Relaxed point defects in Zn2Ga2O5 (Cmcm)

Each is one defect in a periodic cell, named by the atoms that it adds and removes. Nearby atoms may have rearranged, and its site needn't be the most stable one. Unless it was free, the lattice is the bulk crystal's, which may come from another functional.

O in place of one Ga atom (Ga23O61Zn24, charge -1), loosely relaxed in r2SCAN:
108
Lattice="-9.4267 0 0 -4.7133 -9.695 0 0 0 13.7607" pbc="T T T"
Ga -7.86 -2.436 0.431
Ga -1.581 -2.438 0.45
O -9.433 -1.345 0.488
Ga -4.725 -2.5 0.591
O -9.439 -5.952 0.727
O -6.273 -1.422 0.672
O -3.172 -1.43 0.679
O -6.3 -5.952 0.792
O -3.147 -5.933 0.767
Zn -10.992 -5.302 1.676
Zn -7.887 -5.295 1.673
Zn -4.72 -5.338 1.705
Ga -4.712 -9.666 1.803
O -12.538 -8.728 1.863
O -9.428 -8.74 1.916
O -6.322 -8.742 1.852
Ga -3.157 -0.058 1.973
Ga -6.278 -0.047 1.967
O -10.989 -3.374 2.079
O -7.908 -3.367 2.061
O -4.74 -3.418 2.257
Zn -6.326 -7.412 3.43
O -10.997 -6.256 3.422
O -7.866 -6.25 3.424
O -4.715 -6.347 3.401
Zn -9.448 -2.934 3.439
Zn -6.366 -2.933 3.447
O -9.425 -0.973 3.353
Zn -12.536 -7.418 3.477
Zn -9.43 -7.382 3.518
Zn -3.117 -2.955 3.483
O -6.261 -0.986 3.554
O -3.162 -0.993 3.565
O -11.043 -3.338 4.782
O -7.823 -3.342 4.766
O -6.252 -8.711 4.923
O -12.592 -8.738 4.951
O -9.428 -8.709 5.016
O -4.686 -3.56 4.968
Ga -9.431 -0.052 4.963
Ga -7.845 -9.672 5.135
Ga -6.283 -0.008 5.148
Zn -4.714 -5.509 5.192
Zn -11.01 -5.256 5.206
Zn -7.848 -5.258 5.211
O -6.322 -6.078 6.029
O -3.103 -6.112 6.006
O -9.432 -5.976 6.019
O -9.439 -1.415 6.24
O -4.457 -3.028 6.338
Ga -7.827 -2.394 6.415
Ga -1.643 -2.396 6.431
O -6.54 -1.094 6.59
O -2.837 -1.01 6.604
O -4.681 -4.07 7.332
O -10.979 -8.261 7.41
O -7.863 -8.226 7.429
Ga -12.565 -7.252 7.383
Ga -9.429 -7.181 7.353
Ga -6.28 -7.219 7.404
O -4.719 -8.305 7.556
O -11.002 -3.732 7.641
O -7.86 -3.741 7.615
Zn -3.123 -4.359 8.546
Zn -6.282 -4.3 8.509
Ga -6.299 -0.163 8.46
Ga -3.111 -0.136 8.469
Zn -9.426 -4.312 8.576
O -4.699 -1.038 8.784
Ga -4.713 -9.654 8.89
O -7.916 -1.007 8.884
O -1.511 -1.003 8.91
O -3.143 -6.278 8.976
O -9.422 -6.247 8.964
O -6.246 -6.224 8.983
O -11.031 -8.763 10.105
O -7.814 -8.741 10.112
Zn -10.985 -6.792 10.247
Zn -7.847 -6.77 10.248
Zn -4.705 -6.72 10.322
O -6.251 -3.386 10.282
O -3.178 -3.415 10.303
O -9.431 -3.417 10.355
Zn -7.861 -2.299 10.416
Zn -1.581 -2.304 10.428
Zn -4.703 -2.221 10.372
O -4.71 -8.688 10.46
O -9.425 -6.352 11.604
O -6.28 -6.299 11.648
O -3.14 -6.305 11.644
Ga -11.007 -9.596 11.726
Ga -7.854 -9.586 11.727
O -4.714 -0.873 11.868
Zn -6.262 -4.38 12.043
O -7.827 -0.941 11.957
O -1.614 -0.937 11.961
Ga -0.008 -0.005 12.012
Zn -9.432 -4.453 12.084
Zn -3.168 -4.394 12.08
O -11.003 -3.664 12.895
O -7.85 -3.67 12.884
O -4.721 -3.684 13.002
O -11.008 -8.297 13.114
O -7.853 -8.293 13.119
Ga -9.431 -7.255 13.247
O -4.717 -8.295 13.286
Ga -12.562 -7.221 13.272
Ga -6.298 -7.219 13.275

O in place of one Ga atom (Ga23O61Zn24, charge -3), relaxed in r2SCAN:
108
Lattice="-9.4267 0 0 -4.7133 -9.695 0 0 0 13.7607" pbc="T T T"
Ga -4.748 -2.35 0.337
Ga -7.88 -2.469 0.489
Ga -1.598 -2.498 0.486
O -3.118 -1.342 0.538
O -9.455 -1.413 0.561
O -6.359 -1.342 0.633
O -9.44 -5.858 0.733
O -3.166 -5.996 0.787
O -6.294 -5.914 0.773
Zn -7.869 -5.336 1.736
Zn -4.717 -5.222 1.652
Ga -7.926 -9.62 1.823
Ga -4.802 -9.638 1.762
O -6.347 -8.611 1.795
Zn -11.015 -5.4 1.754
O -9.507 -8.658 1.877
Ga -11.045 -9.665 1.95
O -12.652 -8.72 1.978
O -4.772 -3.284 2.031
O -11.067 -3.45 2.084
O -7.91 -3.374 2.128
O -9.868 -1.06 3.207
O -4.698 -6.252 3.434
Zn -6.273 -2.877 3.437
Zn -3.127 -2.877 3.377
O -3.288 -0.933 3.354
O -10.983 -6.281 3.506
O -7.814 -6.233 3.47
Zn -9.407 -2.963 3.494
O -6.469 -0.917 3.523
Zn -6.216 -7.47 3.577
Zn -12.589 -7.444 3.593
Zn -9.374 -7.333 3.858
O -0.841 -0.113 4.285
O -4.657 -3.336 4.737
O -10.926 -3.321 4.781
O -7.835 -3.319 4.814
Ga -2.803 -0.006 4.924
O -9.292 -8.878 5.027
Ga -10.95 -9.659 5.111
Zn -7.755 -5.264 5.242
Zn -4.693 -5.269 5.154
O -12.237 -8.377 5.263
Zn -10.979 -5.224 5.257
O -6.745 -8.062 5.358
O -9.379 -6.117 5.975
O -3.149 -5.781 6.213
O -6.186 -5.65 6.331
O -6.214 -1.4 6.34
O -3.03 -1.373 6.254
Ga -4.611 -2.398 6.355
Ga -1.447 -2.385 6.431
Ga -7.82 -2.407 6.474
O -9.344 -1.41 6.759
Ga -12.503 -7.463 7.009
Ga -6.282 -7.374 7.093
O -4.689 -8.345 7.419
Ga -9.37 -7.229 7.414
O -10.87 -8.355 7.542
O -10.925 -3.798 7.577
O -7.872 -8.299 7.684
O -7.821 -3.747 7.685
O -4.638 -3.551 7.777
Zn -3.063 -4.663 8.261
Zn -6.251 -4.628 8.311
Ga -9.384 -0.221 8.449
Zn -9.394 -4.312 8.623
O -12.476 -6.512 8.83
O -7.715 -1.015 8.848
O -1.619 -1.036 8.833
O -4.657 -0.922 8.842
Ga -10.943 -9.642 8.876
Ga -7.8 -9.638 8.938
O -6.247 -6.467 8.918
O -9.376 -6.25 9.01
Zn -4.68 -2.661 9.698
O -4.701 -8.87 10.129
Zn -4.651 -6.905 10.06
O -6.273 -3.558 10.25
O -3.069 -3.569 10.19
Zn -7.797 -6.772 10.309
Zn -10.992 -6.74 10.26
O -9.399 -3.367 10.368
Zn -7.759 -2.341 10.387
Zn -1.604 -2.334 10.388
O -10.933 -8.714 10.455
O -7.896 -8.745 10.532
O -3.21 -6.341 11.563
O -6.317 -6.378 11.67
O -9.467 -6.318 11.67
Ga -4.732 -9.666 11.76
O -7.872 -0.959 11.918
O -1.58 -0.971 11.918
Zn -6.238 -4.452 12.033
Zn -3.183 -4.398 11.974
Ga -6.289 -0.005 12.009
Zn -9.416 -4.409 12.11
Ga -3.191 -0.06 12.079
O -4.762 -1.01 12.202
O -11.036 -3.674 12.879
O -7.81 -3.663 12.905
O -4.699 -3.783 12.997
O -11.063 -8.269 13.25
O -4.738 -8.345 13.163
Ga -12.627 -7.196 13.212
O -7.909 -8.303 13.31
Ga -9.477 -7.217 13.312
Ga -6.318 -7.247 13.324

O in place of one Ga atom (Ga23O61Zn24, charge -2, atomic moments summing to 0.9 μB), loosely relaxed in r2SCAN:
108
Lattice="-9.4267 0 0 -4.7133 -9.695 0 0 0 13.7607" pbc="T T T"
Ga -4.708 -2.308 0.339
Ga -7.841 -2.479 0.481
Ga -1.572 -2.479 0.476
O -9.419 -1.408 0.505
O -6.335 -1.329 0.638
O -3.079 -1.33 0.633
O -9.426 -5.879 0.748
O -6.273 -5.93 0.771
O -3.155 -5.931 0.776
Ga -4.704 -9.496 1.495
Zn -4.717 -5.168 1.645
Zn -11.002 -5.355 1.74
Zn -7.849 -5.359 1.741
Ga -7.847 -9.65 1.941
Ga -10.991 -9.648 1.945
O -12.553 -8.636 1.891
O -6.285 -8.64 1.887
O -9.419 -8.691 1.98
O -10.989 -3.388 2.108
O -7.853 -3.391 2.112
O -4.707 -3.231 2.059
O -9.417 -0.969 3.104
O -4.715 -6.223 3.412
Zn -6.295 -2.867 3.432
Zn -3.137 -2.866 3.431
O -11.018 -6.224 3.5
O -7.828 -6.224 3.5
Zn -9.43 -2.996 3.46
O -6.426 -0.896 3.521
O -2.993 -0.894 3.52
Zn -12.608 -7.414 3.572
Zn -6.242 -7.424 3.57
Zn -9.421 -7.287 3.831
O -9.46 -0.112 4.152
O -10.965 -3.286 4.791
O -7.904 -3.286 4.796
O -4.722 -3.331 4.755
Ga -11.07 -9.66 5.13
Ga -7.793 -9.66 5.13
O -9.431 -8.817 5.059
Zn -4.718 -5.274 5.144
O -12.291 -8.327 5.268
O -6.586 -8.314 5.272
Zn -11.032 -5.205 5.285
Zn -7.822 -5.206 5.282
O -9.428 -6.124 5.953
O -6.237 -5.763 6.246
O -3.197 -5.771 6.236
O -3.142 -1.402 6.35
Ga -4.721 -2.443 6.395
O -6.299 -1.401 6.352
Ga -7.907 -2.405 6.478
Ga -1.534 -2.404 6.474
O -9.434 -1.42 6.775
Ga -12.561 -7.453 7.035
Ga -6.315 -7.449 7.038
O -4.725 -8.379 7.422
Ga -9.437 -7.232 7.394
O -10.934 -8.361 7.549
O -7.94 -8.362 7.552
O -10.983 -3.837 7.585
O -7.879 -3.828 7.598
O -4.719 -3.606 7.798
Zn -6.324 -4.676 8.315
Zn -3.115 -4.675 8.313
Ga -9.432 -0.237 8.474
Zn -9.433 -4.32 8.623
O -7.763 -1.046 8.835
O -1.673 -1.049 8.836
O -4.718 -0.948 8.835
Ga -10.999 -9.656 8.879
Ga -7.862 -9.658 8.881
O -12.553 -6.526 8.86
O -6.319 -6.527 8.864
O -9.438 -6.27 8.99
Zn -4.712 -2.686 9.698
Zn -4.718 -6.919 10.081
O -4.713 -8.889 10.16
O -6.318 -3.585 10.224
O -3.105 -3.583 10.22
Zn -11.03 -6.766 10.263
Zn -7.825 -6.772 10.267
O -9.424 -3.358 10.351
Zn -7.779 -2.341 10.396
Zn -1.641 -2.341 10.402
O -10.939 -8.737 10.462
O -7.919 -8.742 10.465
O -6.234 -6.37 11.606
O -3.17 -6.366 11.607
O -9.412 -6.301 11.638
Ga -14.132 -9.694 11.786
O -7.835 -0.965 11.93
O -1.576 -0.965 11.933
Zn -6.224 -4.427 12.022
Zn -3.188 -4.424 12.019
Ga -6.249 -0.012 12.025
Ga -3.163 -0.015 12.029
Zn -9.416 -4.392 12.094
O -4.707 -0.99 12.244
O -11.031 -3.668 12.884
O -7.804 -3.668 12.89
O -4.705 -3.762 13.02
O -4.705 -8.377 13.242
O -10.991 -8.264 13.262
O -7.846 -8.267 13.264
Ga -12.559 -7.199 13.265
Ga -9.417 -7.191 13.274
Ga -6.277 -7.202 13.265

Zn in place of one O atom (Ga24O59Zn25, charge +2), loosely relaxed in r2SCAN:
108
Lattice="-9.4267 0 0 -4.7133 -9.695 0 0 0 13.7607" pbc="T T T"
Ga -4.715 -2.468 0.402
Ga -7.84 -2.49 0.548
Ga -1.588 -2.491 0.546
O -9.428 -1.466 0.64
O -6.287 -1.404 0.567
O -3.141 -1.405 0.566
O -9.428 -5.96 0.737
O -6.273 -6.08 0.86
O -3.159 -6.082 0.855
Zn -11.007 -5.281 1.594
Zn -7.851 -5.274 1.594
Zn -4.714 -5.276 1.659
O -9.428 -8.749 1.847
O -12.581 -8.802 1.854
O -6.272 -8.799 1.85
Ga -9.428 -0.1 1.925
Ga -6.279 -0.049 1.866
Ga -3.148 -0.046 1.86
O -4.721 -3.364 2.058
O -11.023 -3.396 2.207
O -7.846 -3.391 2.211
Zn -12.6 -7.434 3.297
Zn -6.259 -7.428 3.295
Zn -9.426 -7.447 3.353
O -10.994 -6.334 3.374
O -7.862 -6.328 3.374
O -4.713 -6.283 3.441
Zn -6.258 -2.912 3.427
Zn -3.187 -2.911 3.418
Zn -9.436 -2.919 3.539
O -6.258 -0.948 3.481
O -3.165 -0.947 3.474
O -9.427 -0.957 3.553
O -4.718 -3.394 4.742
Zn -11.201 -5.273 4.931
Zn -7.673 -5.28 4.942
O -10.94 -3.364 4.935
O -7.921 -3.367 4.939
Ga -10.996 -9.664 5.045
Ga -7.846 -9.666 5.039
O -12.552 -8.655 5.013
O -6.296 -8.652 5.005
Ga -4.712 -9.62 5.093
O -9.422 -8.636 5.065
Zn -4.72 -5.33 5.18
O -6.314 -5.899 6.118
O -3.122 -5.9 6.116
O -6.261 -1.377 6.321
O -3.164 -1.376 6.32
Ga -4.712 -2.481 6.379
O -9.427 -1.299 6.422
Ga -7.847 -2.366 6.569
Ga -1.58 -2.366 6.568
Zn -9.43 -4.874 6.653
Ga -9.421 -7.259 7.155
O -4.715 -8.346 7.334
Ga -12.556 -7.274 7.294
Ga -6.296 -7.266 7.304
O -10.983 -8.346 7.388
O -7.863 -8.344 7.395
O -10.818 -3.829 7.693
O -8.03 -3.827 7.695
O -4.71 -3.73 7.673
Zn -3.122 -4.459 8.507
Zn -6.301 -4.448 8.517
O -7.828 -1.06 8.648
Ga -9.426 -0.071 8.605
O -1.598 -1.059 8.652
Ga -6.272 -0.006 8.715
Ga -3.155 -0.008 8.718
O -4.714 -1.002 8.752
O -6.28 -6.364 8.944
O -3.137 -6.373 8.937
O -9.42 -6.349 8.9
Zn -9.423 -4.428 9.097
O -4.712 -8.799 10.184
O -11.009 -8.758 10.291
O -7.846 -8.76 10.293
Zn -11.013 -6.791 10.284
Zn -7.828 -6.79 10.293
Zn -4.709 -6.804 10.268
O -6.31 -3.437 10.264
O -3.11 -3.442 10.255
Zn -4.707 -2.344 10.302
Zn -7.803 -2.238 10.377
Zn -1.62 -2.24 10.379
O -9.424 -3.273 10.556
O -9.424 -6.292 11.589
O -6.282 -6.339 11.621
O -3.14 -6.338 11.614
Ga -4.71 -9.659 11.815
Ga -10.982 -9.684 11.892
Ga -7.867 -9.687 11.893
O -7.852 -0.951 11.892
O -4.713 -1.005 11.89
O -1.57 -0.951 11.893
Zn -6.293 -4.417 12.027
Zn -3.133 -4.417 12.022
Zn -9.426 -4.422 12.255
O -4.711 -3.737 12.893
O -4.712 -8.311 13.116
O -11.049 -3.79 13.065
O -7.803 -3.796 13.073
O -10.988 -8.304 13.167
O -7.864 -8.307 13.169
Ga -12.574 -7.246 13.249
Ga -9.425 -7.234 13.223
Ga -6.277 -7.248 13.257

Zn in place of one O atom (Ga24O59Zn25, charge +4), loosely relaxed in r2SCAN:
108
Lattice="-9.4267 0 0 -4.7133 -9.695 0 0 0 13.7607" pbc="T T T"
Ga -4.718 -2.38 0.227
Ga -7.853 -2.515 0.529
Ga -1.577 -2.512 0.531
O -6.333 -1.373 0.457
O -3.101 -1.375 0.459
O -9.427 -1.499 0.625
O -9.429 -6.094 0.795
O -6.264 -6.197 1.044
O -3.164 -6.196 1.042
Zn -10.995 -5.216 1.52
Zn -7.861 -5.217 1.519
Zn -4.713 -5.122 1.499
O -12.602 -8.803 1.771
O -6.257 -8.802 1.769
Ga -6.287 -0.021 1.779
Ga -3.148 -0.018 1.776
O -9.431 -8.738 1.852
Ga -9.429 -0.129 1.905
O -4.726 -3.23 1.954
O -11.046 -3.36 2.236
O -7.827 -3.362 2.237
Zn -12.617 -7.299 3.09
Zn -9.423 -7.273 3.14
Zn -6.227 -7.298 3.089
Zn -6.185 -2.875 3.326
Zn -3.269 -2.865 3.315
O -10.994 -6.237 3.408
O -7.851 -6.239 3.409
O -6.243 -0.92 3.398
O -3.177 -0.916 3.396
O -4.708 -6.164 3.458
Zn -9.433 -2.889 3.549
O -9.424 -0.935 3.551
O -4.717 -3.406 4.708
Ga -11.051 -9.66 4.948
Ga -7.79 -9.657 4.946
O -12.537 -8.578 4.928
O -6.304 -8.576 4.928
Zn -11.44 -5.194 4.897
Zn -7.41 -5.195 4.897
Ga -4.708 -9.521 5.044
O -9.421 -8.601 5.135
O -10.804 -3.373 5.097
O -8.038 -3.372 5.095
Zn -4.713 -5.382 5.235
O -3.187 -1.327 6.25
O -6.297 -5.799 6.293
O -3.129 -5.797 6.291
Zn -9.424 -4.321 6.266
Ga -4.71 -2.47 6.34
O -6.233 -1.325 6.256
O -9.422 -1.155 6.44
Ga -7.82 -2.187 6.715
Ga -1.599 -2.185 6.714
Ga -9.426 -7.699 6.825
O -9.429 -5.951 7.25
O -4.71 -8.207 7.425
Ga -12.517 -7.196 7.444
Ga -6.33 -7.199 7.445
O -11.039 -8.379 7.501
O -7.813 -8.376 7.503
O -4.71 -3.624 7.735
O -10.882 -3.643 7.808
O -7.96 -3.647 7.808
Zn -6.297 -4.438 8.52
Zn -3.122 -4.433 8.521
Ga -4.716 -9.691 8.604
O -7.842 -1.023 8.647
O -1.59 -1.022 8.644
Zn -9.422 -4.575 8.793
O -4.716 -0.99 8.791
Ga -6.277 -0.006 8.834
Ga -3.155 -0.005 8.835
O -12.483 -6.339 9.111
O -6.366 -6.342 9.113
O -4.716 -8.8 10.231
Zn -4.719 -2.409 10.21
O -6.306 -3.489 10.34
O -3.124 -3.48 10.336
Zn -7.873 -2.378 10.255
Zn -1.55 -2.377 10.255
O -10.992 -8.845 10.446
O -7.868 -8.846 10.448
Zn -4.71 -6.82 10.435
O -9.425 -3.564 10.418
Zn -11.192 -6.916 10.572
Zn -7.659 -6.918 10.575
O -9.426 -6.4 11.509
O -6.226 -6.409 11.831
O -3.198 -6.402 11.829
O -7.894 -1.115 11.839
O -1.537 -1.113 11.838
Ga -9.429 -0.063 11.813
O -4.717 -1.178 12.012
Ga -6.304 -0.168 12.018
Ga -3.13 -0.171 12.018
Zn -6.288 -4.447 12.069
Zn -3.135 -4.437 12.066
Zn -9.427 -4.469 12.184
O -4.711 -3.95 13.09
O -4.713 -8.462 13.176
O -10.984 -8.396 13.228
O -7.873 -8.399 13.227
Ga -9.428 -7.309 13.214
O -11.016 -3.939 13.177
O -7.834 -3.948 13.182
Ga -12.6 -7.386 13.436
Ga -6.255 -7.39 13.441

Zn in place of one Ga atom (Ga23O60Zn25, charge -1), loosely relaxed in r2SCAN:
108
Lattice="-9.4267 0 0 -4.7133 -9.695 0 0 0 13.7607" pbc="T T T"
Ga -7.857 -2.459 0.479
Ga -4.713 -2.47 0.476
Ga -1.569 -2.461 0.481
O -9.427 -1.391 0.583
O -6.28 -1.38 0.568
O -3.145 -1.38 0.567
O -9.433 -5.963 0.799
O -6.288 -5.959 0.764
O -3.149 -5.962 0.766
Zn -11.012 -5.314 1.697
Zn -7.854 -5.309 1.691
Zn -4.72 -5.322 1.692
O -12.576 -8.725 1.885
O -9.427 -8.723 1.886
O -6.277 -8.722 1.883
Ga -9.428 -0.045 1.928
Ga -6.289 -0.009 1.876
Ga -3.137 -0.006 1.873
O -11.016 -3.386 2.107
O -7.854 -3.384 2.106
O -4.721 -3.388 2.104
O -10.998 -6.288 3.438
O -7.847 -6.286 3.433
O -4.71 -6.31 3.432
Zn -6.306 -2.928 3.444
Zn -3.146 -2.928 3.444
Zn -12.56 -7.435 3.494
Zn -9.421 -7.404 3.482
Zn -6.286 -7.434 3.493
Zn -9.441 -2.912 3.453
O -9.429 -0.979 3.474
O -6.298 -0.957 3.454
O -3.132 -0.956 3.451
O -11.003 -3.359 4.786
O -7.872 -3.358 4.785
O -4.724 -3.366 4.764
O -9.43 -8.742 5.006
Ga -6.302 -0.006 5.042
Ga -3.132 -0.005 5.038
Zn -4.722 -9.648 5.104
O -12.478 -8.598 5.125
O -6.383 -8.595 5.124
Zn -11.001 -5.279 5.179
Zn -7.864 -5.278 5.175
Zn -4.72 -5.289 5.154
O -9.432 -6.008 6.038
O -6.287 -5.898 6.098
O -3.154 -5.896 6.101
O -6.289 -1.4 6.318
O -3.145 -1.399 6.315
Ga -7.879 -2.453 6.431
Ga -4.717 -2.464 6.406
Ga -1.556 -2.453 6.433
O -9.43 -1.392 6.499
Ga -12.562 -7.304 7.232
Ga -6.294 -7.301 7.234
O -4.715 -8.331 7.419
Ga -9.427 -7.216 7.364
O -10.966 -8.318 7.463
O -7.888 -8.316 7.465
O -11.002 -3.741 7.693
O -7.844 -3.739 7.692
O -4.711 -3.675 7.729
Zn -6.277 -4.468 8.533
Zn -3.146 -4.47 8.531
Zn -9.42 -4.366 8.59
Ga -9.425 -0.072 8.629
Ga -10.99 -9.661 8.775
Ga -7.857 -9.658 8.778
O -7.817 -0.987 8.774
O -4.71 -0.952 8.78
O -1.607 -0.987 8.774
O -6.287 -6.385 8.919
O -3.126 -6.387 8.918
O -9.42 -6.296 8.989
O -4.712 -8.779 10.228
Zn -4.703 -6.804 10.209
O -10.986 -8.71 10.35
Zn -11.003 -6.736 10.288
Zn -7.833 -6.737 10.289
O -9.422 -3.38 10.333
O -6.278 -3.442 10.302
O -3.135 -3.447 10.304
Zn -7.826 -2.303 10.33
Zn -4.703 -2.332 10.277
Zn -1.59 -2.302 10.328
O -7.867 -8.711 10.353
O -9.421 -6.302 11.649
O -6.271 -6.331 11.613
O -3.144 -6.333 11.613
Ga -4.709 -9.664 11.83
Ga -10.986 -9.682 11.916
Ga -7.858 -9.685 11.918
O -7.85 -0.959 11.892
O -4.709 -0.984 11.883
O -1.567 -0.96 11.892
Zn -9.421 -4.384 12.075
Zn -6.274 -4.413 12.057
Zn -3.142 -4.415 12.061
O -11.003 -3.697 12.939
O -7.839 -3.695 12.936
O -4.708 -3.706 12.936
O -4.713 -8.303 13.143
O -10.993 -8.303 13.207
O -7.858 -8.304 13.208
Ga -12.572 -7.23 13.256
Ga -9.425 -7.215 13.275
Ga -6.28 -7.229 13.255

Ga in place of one O atom (Ga25O59Zn24, charge +1), loosely relaxed in r2SCAN:
108
Lattice="-9.4267 0 0 -4.7133 -9.695 0 0 0 13.7607" pbc="T T T"
Ga -4.71 -2.457 0.37
Ga -7.848 -2.446 0.497
Ga -1.573 -2.448 0.493
O -6.28 -1.375 0.54
O -3.14 -1.375 0.536
O -9.424 -1.4 0.618
O -6.26 -5.986 0.768
O -3.185 -5.978 0.76
O -9.434 -5.938 0.809
Zn -11.042 -5.234 1.584
Zn -7.83 -5.231 1.583
Zn -4.721 -5.281 1.703
Ga -10.995 -9.672 1.807
Ga -7.85 -9.675 1.805
O -9.422 -8.672 1.76
O -12.589 -8.723 1.854
O -6.26 -8.722 1.852
Ga -9.425 -0.04 1.916
O -4.713 -3.342 2.03
O -11.005 -3.346 2.145
O -7.852 -3.344 2.151
Zn -9.43 -7.378 3.348
O -11.032 -6.315 3.313
O -7.829 -6.31 3.319
Zn -12.603 -7.423 3.398
Zn -6.259 -7.422 3.389
Zn -3.187 -2.851 3.396
Zn -6.252 -2.849 3.392
O -6.25 -0.88 3.418
O -3.178 -0.879 3.417
O -4.717 -6.269 3.455
Zn -9.438 -2.862 3.506
O -9.429 -0.894 3.544
O -4.727 -3.364 4.73
Zn -11.076 -5.15 4.834
Zn -7.744 -5.13 4.825
O -7.776 -3.166 4.807
O -1.678 -3.17 4.798
Ga -10.977 -9.663 5.024
Ga -7.881 -9.664 5.024
O -9.429 -8.63 4.973
Ga -4.719 -9.622 5.125
O -12.548 -8.668 5.054
O -6.313 -8.663 5.052
Zn -4.711 -5.29 5.223
O -6.385 -5.916 6.021
O -3.04 -5.924 6.014
O -6.247 -1.343 6.35
O -3.178 -1.346 6.35
Ga -4.714 -2.467 6.369
O -9.432 -1.323 6.428
Ga -9.423 -5.048 6.537
Ga -7.835 -2.376 6.522
Ga -1.595 -2.389 6.509
Ga -12.523 -7.275 7.243
Ga -6.33 -7.279 7.241
O -4.713 -8.347 7.325
O -10.986 -8.379 7.484
O -7.861 -8.39 7.482
Ga -9.417 -7.233 7.514
O -10.782 -3.901 7.6
O -8.061 -3.905 7.594
O -4.708 -3.779 7.611
Zn -6.302 -4.481 8.483
Zn -3.112 -4.474 8.488
Ga -9.425 -0.103 8.577
O -7.836 -1.126 8.658
O -1.581 -1.126 8.678
O -4.712 -1.06 8.819
Ga -6.276 -0.063 8.756
Ga -3.141 -0.07 8.759
O -6.286 -6.388 8.903
O -3.138 -6.382 8.903
Zn -9.414 -4.442 9.058
O -9.429 -6.366 9.253
O -4.71 -8.836 10.17
Zn -4.708 -6.834 10.198
O -6.323 -3.487 10.24
O -3.104 -3.484 10.245
O -11.038 -8.819 10.346
O -7.822 -8.817 10.345
Zn -11.015 -6.842 10.409
Zn -7.835 -6.84 10.405
Zn -4.714 -2.401 10.376
Zn -7.815 -2.29 10.409
Zn -1.604 -2.294 10.415
O -9.421 -3.344 10.568
O -6.265 -6.381 11.613
O -3.158 -6.384 11.613
Ga -4.716 -9.68 11.81
O -9.423 -6.41 11.804
O -7.873 -0.995 11.922
O -4.717 -1.025 11.933
O -1.559 -0.994 11.925
Ga -6.286 -0.032 11.949
Ga -3.149 -0.034 11.947
Zn -6.299 -4.463 12.038
Zn -3.12 -4.467 12.038
Zn -9.421 -4.523 12.299
O -4.709 -3.679 12.807
O -11.037 -3.762 13.026
O -7.806 -3.766 13.035
O -4.716 -8.343 13.129
O -11.029 -8.364 13.25
O -7.829 -8.366 13.248
Ga -12.588 -7.266 13.273
Ga -6.27 -7.265 13.27
Ga -9.427 -7.333 13.427

Ga in place of one O atom (Ga25O59Zn24, charge +3), loosely relaxed in r2SCAN:
108
Lattice="-9.4267 0 0 -4.7133 -9.695 0 0 0 13.7607" pbc="T T T"
Ga -4.641 -2.236 0.162
Ga -1.53 -2.412 0.483
Ga -7.791 -2.446 0.584
O -6.282 -1.331 0.576
O -3.033 -1.289 0.565
O -9.401 -5.936 0.709
O -9.359 -1.419 0.672
O -6.21 -6.117 0.877
O -3.118 -6.124 0.899
Zn -4.661 -4.958 1.218
Zn -7.836 -5.156 1.472
Zn -10.942 -5.149 1.508
Ga -10.943 -9.657 1.866
O -12.569 -8.789 1.865
O -6.204 -8.823 1.882
O -9.37 -8.685 1.865
O -4.586 -3.154 1.923
Ga -3.108 -0.009 1.935
Ga -9.374 -0.123 2.036
O -10.931 -3.305 2.161
O -7.764 -3.329 2.294
Zn -6.171 -7.112 2.744
Zn -12.601 -7.101 2.796
Zn -6.059 -2.792 3.231
O -7.83 -6.252 3.274
O -10.947 -6.236 3.339
Zn -9.396 -7.379 3.393
O -4.686 -6.101 3.362
Zn -3.149 -2.85 3.378
O -6.279 -0.867 3.482
Zn -9.486 -2.904 3.575
O -3.158 -0.881 3.554
O -9.403 -0.928 3.685
O -4.865 -3.427 4.718
Zn -7.405 -5.209 4.756
Zn -11.357 -5.268 4.895
O -1.761 -3.341 4.851
Ga -11.06 -9.628 5.073
Ga -7.915 -9.6 5.132
O -9.49 -8.576 5.07
Ga -4.766 -9.55 5.213
Zn -4.713 -5.384 5.152
O -12.588 -8.618 5.289
O -6.361 -8.609 5.297
O -8.429 -3.611 5.259
O -6.323 -5.805 6.209
O -3.155 -5.83 6.244
Ga -4.802 -2.507 6.334
O -6.374 -1.451 6.27
O -3.262 -1.394 6.348
Ga -1.676 -2.385 6.489
O -9.536 -1.323 6.479
Ga -9.274 -4.806 6.566
Ga -7.95 -2.293 6.802
Ga -6.356 -7.404 7.147
Ga -12.585 -7.425 7.178
Ga -9.469 -7.209 7.284
O -7.975 -8.368 7.446
O -4.759 -8.416 7.406
O -10.963 -8.372 7.462
O -10.734 -3.894 7.552
O -8.063 -3.888 7.806
O -4.714 -3.663 7.76
Zn -3.063 -4.668 8.299
Zn -6.319 -4.667 8.403
O -7.854 -1.108 8.629
O -1.676 -1.098 8.72
Ga -0.075 -0.125 8.66
Ga -11.026 -9.689 8.807
O -4.768 -0.994 8.75
Ga -3.205 -0.007 8.781
O -12.581 -6.518 8.89
O -6.33 -6.536 8.877
O -9.477 -6.372 9.004
Zn -9.505 -4.468 9.176
Zn -4.682 -2.687 9.691
O -4.699 -8.888 10.244
Zn -4.715 -6.884 10.193
O -3.044 -3.579 10.155
O -6.326 -3.541 10.211
Zn -11.036 -6.855 10.33
Zn -7.829 -6.848 10.322
O -11.006 -8.841 10.42
O -7.888 -8.832 10.395
Zn -7.782 -2.307 10.39
Zn -1.651 -2.274 10.421
O -9.431 -3.292 10.616
O -9.401 -6.322 11.631
O -6.238 -6.324 11.585
O -3.124 -6.349 11.615
O -7.828 -1.055 11.939
Ga -9.387 -0.038 11.881
Zn -6.247 -4.386 11.999
Zn -3.122 -4.412 11.965
O -1.537 -1.03 11.974
Ga -6.243 -0.087 12.02
Ga -3.118 -0.05 12.005
O -4.669 -1.069 12.195
Zn -9.388 -4.457 12.316
O -4.677 -8.327 13.121
O -4.672 -3.871 13.055
O -11.052 -3.818 13.105
O -10.964 -8.331 13.238
O -7.806 -8.291 13.202
Ga -12.539 -7.263 13.227
Ga -6.23 -7.245 13.197
O -7.74 -3.856 13.201
Ga -9.391 -7.264 13.251
